Relaxed crystal structures

CaMgTe2 (I41/amd), relaxed in r2SCAN+rVV10:
{"group": "I4_1/amd", "origin": 2, "cell": {"a": 6.201, "c": 12.132}, "sites": [["Ca", "4a", 0, 0.75, 0.125], ["Mg", "4b", 0, 0.25, 0.375], ["Te", "8e", 0, 0.25, 0.1358]]}

CaMgTe2 (Pnma), relaxed in r2SCAN+rVV10:
{"group": "Pnma", "cell": {"a": 14.302, "b": 4.311, "c": 7.528}, "sites": [["Ca", "4c", 0.1193, 0.25, 1.0871], ["Mg", "4c", 0.8725, 0.25, 0.419], ["Te", "4c", 0.7473, 0.25, 0.0798], ["Te", "4c", 1.0078, 0.25, 0.7289]]}

MgBeTe2 (Pca21), relaxed in r2SCAN+rVV10:
{"group": "Pca2_1", "cell": {"a": 7.285, "b": 8.643, "c": 13.949}, "sites": [["Be", "4a", 0.8971, 0.1247, 0], ["Mg", "4a", 0.9043, 0.6254, 0.0001], ["Mg", "4a", 0.2404, 0.1269, 0.2496], ["Be", "4a", 0.2427, 0.6244, 0.2505], ["Te", "4a", 0.8848, 0.1465, 0.177], ["Te", "4a", 0.9219, 0.6022, 0.1985], ["Te", "4a", 0.2789, 0.1043, 0.4483], ["Te", "4a", 0.2439, 0.6461, 0.4261]]}

MgBeTe2 (P41212), relaxed in r2SCAN+rVV10:
{"group": "P4_12_12", "cell": {"a": 7.216, "c": 8.755}, "sites": [["Be", "4a", 0.1731, 0.1731, 0], ["Mg", "4a", 0.828, 0.828, 0], ["Te", "8b", 0.3311, 0.286, 0.772]]}

SrMgTe2 (P21/c), relaxed in r2SCAN+rVV10:
{"group": "P2_1/c", "cell": {"a": 7.769, "b": 8.404, "c": 8.536, "beta": 91.74}, "sites": [["Sr", "4e", 0.3521, 0.0444, 0.2443], ["Mg", "4e", 0.0947, 0.6857, 0.0746], ["Te", "4e", 0.0799, 0.3784, 0.2145], ["Te", "4e", 0.5765, 0.2484, -0.0009]]}
